Relaxed surfaces of Cs2HfBr2I4 (Imm2)

Miller indices refer to the conventional cell with roughly a = 8.0 Å, b = 11.6 Å, c = 8.0 Å. A slab's termination, or an adsorbate's site, needn't be the most stable one. Unless it was free, the lattice is the bulk crystal's, which may come from another functional.

A (110) slab (4 Br, 4 Cs, 2 Hf and 8 I atoms), relaxed in r2SCAN+rVV10:
18
Lattice="7.9714 0 0 -3.9857 6.9911 0 0 0 26.2585" pbc="T T F"
I 6.094 1.158 8.126
I 4.028 4.661 8.165
Br 2.01 1.064 8.445
Cs -0.006 4.695 8.431
Hf -3.884 6.98 9.808
Br -2.136 5.867 11.394
I 2.013 5.865 11.446
I 0 2.296 11.504
Cs 4.012 2.367 11.485
I 3.986 0.064 14.755
I 2.013 3.486 14.812
Cs -3.959 6.984 14.774
Br 5.836 3.485 14.865
Hf 4.087 2.371 16.451
Br 5.995 1.296 17.813
Cs -0.006 4.656 17.828
I 2.108 1.202 18.132
I 4.028 4.69 18.093

A (100) slab (6 Br, 6 Cs, 3 Hf and 12 I atoms), relaxed in r2SCAN+rVV10:
27
Lattice="7.9714 0 0 0 11.4346 0 0 0 28.4019" pbc="T T F"
I 6.033 0 8.124
Br 2.008 0 8.411
Hf 0.077 0 10.093
I 0.008 2.858 10.15
I 0.008 8.576 10.15
Cs 3.96 2.618 10.317
Cs 3.96 8.817 10.317
Br 1.835 0 12.073
I 6.042 0 12.173
I 2.104 5.717 12.175
Br 5.942 5.717 12.357
Cs 0.057 2.826 14.201
I 4.026 2.867 14.201
Hf 4.131 5.717 14.201
Cs 0.057 8.608 14.201
I 4.026 8.567 14.201
Br 5.942 5.717 16.045
I 6.042 0 16.229
I 2.104 5.717 16.227
Br 1.835 0 16.329
Cs 3.96 2.618 18.084
Cs 3.96 8.817 18.084
Hf 0.077 0 18.309
I 0.008 2.858 18.252
I 0.008 8.576 18.252
Br 2.008 0 19.99
I 6.033 0 20.278

A (231) slab (8 Br, 8 Cs, 4 Hf and 16 I atoms), relaxed in r2SCAN+rVV10 with the first 18 atoms held:
36
Lattice="8.0475 0 0 3.8729 17.4336 0 0 0 28.1323" pbc="T T F"
Br 10.042 16.959 11.973
Cs 3.946 8.239 12.104
I 5.885 16.962 12.1
Br 7.954 8.415 12.17
Hf 7.92 10.935 12.785
I 1.986 5.037 13.418
I 5.979 5.032 13.437
Cs 3.917 13.747 13.42
I 7.94 13.721 13.405
Br 6.094 10.546 14.587
Cs 8.045 1.826 14.718
I 9.984 10.55 14.714
Br 4.006 2.002 14.784
Hf 3.972 4.522 15.399
I 3.992 7.308 16.019
Cs 8.016 7.334 16.034
I 9.958 16.058 16.032
I 5.904 16.053 16.051
I 1.969 0.292 8.168
I 6.005 0.324 8.159
Cs 7.948 14.738 9.682
Br 3.838 14.765 9.697
Hf 11.868 17.322 10.084
I 8.026 2.688 10.728
I 5.921 11.416 10.822
I 9.917 11.403 10.803
Cs 4.077 2.424 10.935
Br 2.098 4.097 17.126
Br 3.944 13 17.247
Cs 7.949 13.027 17.22
I 6.002 4.117 17.354
Hf 3.899 15.471 18.064
Cs 4.05 0.797 18.471
I 8.095 0.821 18.742
Br 10.022 15.02 19.693
I 5.918 14.971 19.962

A (130) slab (6 Br, 6 Cs, 3 Hf and 12 I atoms), relaxed in r2SCAN+rVV10:
27
Lattice="7.9714 0 0 -3.9857 13.356 0 0 0 28.4479" pbc="T T F"
I 4.088 12.178 8.141
Cs -0.027 12.417 8.597
I 6.123 1.905 9.858
Br 1.966 1.71 10.098
Hf 0.113 0.008 10.752
I 2.044 11.571 11.571
Br -2.064 11.706 11.579
I 3.986 4.851 11.651
Cs -0.025 4.79 11.928
I 2.022 7.875 13.292
I -0.009 1.169 13.364
Cs 4.014 1.28 13.426
Br -2.094 7.758 13.45
Hf 4.047 6.084 14.224
Br 5.877 4.409 14.997
Cs 4.014 10.887 15.021
I -0.009 10.998 15.084
I 2.022 4.292 15.156
Cs -0.025 7.377 16.52
I 3.986 7.316 16.797
Br 5.907 0.461 16.869
I 2.044 0.596 16.877
Hf 0.113 12.159 17.696
Br 1.966 10.457 18.35
I -1.848 10.262 18.59
Cs 3.959 13.107 19.851
I 0.103 13.345 20.307

A (010) slab (6 Br, 6 Cs, 3 Hf and 12 I atoms), relaxed in r2SCAN+rVV10:
27
Lattice="7.9714 0 0 0 8.047 0 0 0 33.5447" pbc="T T F"
I 0.102 0 8.168
Cs 3.934 0 8.695
Hf 0.098 0 11.045
I 6.058 2.017 11.012
I 6.058 6.03 11.012
Br 1.931 1.841 11.133
Br 1.931 6.206 11.133
Cs 3.995 0 13.929
I 7.936 0 13.896
Cs 0.042 4.023 13.896
I 4.027 4.023 13.923
I 2.038 2.04 16.772
Br 5.898 2.162 16.772
Hf 4.095 4.023 16.772
Br 5.898 5.885 16.772
I 2.038 6.007 16.772
Cs 3.995 0 19.615
I 7.936 0 19.649
Cs 0.042 4.023 19.649
I 4.027 4.023 19.622
Br 1.931 1.841 22.412
Br 1.931 6.206 22.412
Hf 0.098 0 22.5
I 6.058 2.017 22.533
I 6.058 6.03 22.533
Cs 3.934 0 24.85
I 0.102 0 25.377

A (110) slab (6 Br, 6 Cs, 3 Hf and 12 I atoms), relaxed in r2SCAN+rVV10 with the first 9 atoms held:
27
Lattice="7.9714 0 0 -3.9857 6.9911 0 0 0 32.8392" pbc="T T F"
Cs 0.035 0.017 14.771
I 4.012 0.029 14.779
I 2.044 3.504 14.794
Br 5.9 3.431 14.898
Hf 4.092 2.36 16.42
Br 5.9 1.289 17.941
I 2.044 1.216 18.045
Cs 0.035 4.703 18.068
I 4.012 4.691 18.06
I 6.094 1.158 8.126
I 4.028 4.661 8.165
Br 2.01 1.064 8.445
Cs -0.006 4.695 8.431
Hf -3.884 6.98 9.808
Br -2.135 5.867 11.394
I 2.014 5.865 11.446
I 0 2.296 11.504
Cs 4.012 2.367 11.485
I 0 2.424 21.335
Cs 4.012 2.353 21.355
I -1.972 5.846 21.393
Br 1.85 5.845 21.446
Hf 0.102 4.731 23.032
Cs -0.006 0.025 24.408
Br 2.01 3.656 24.394
I 4.028 0.059 24.674
I -1.877 3.562 24.713
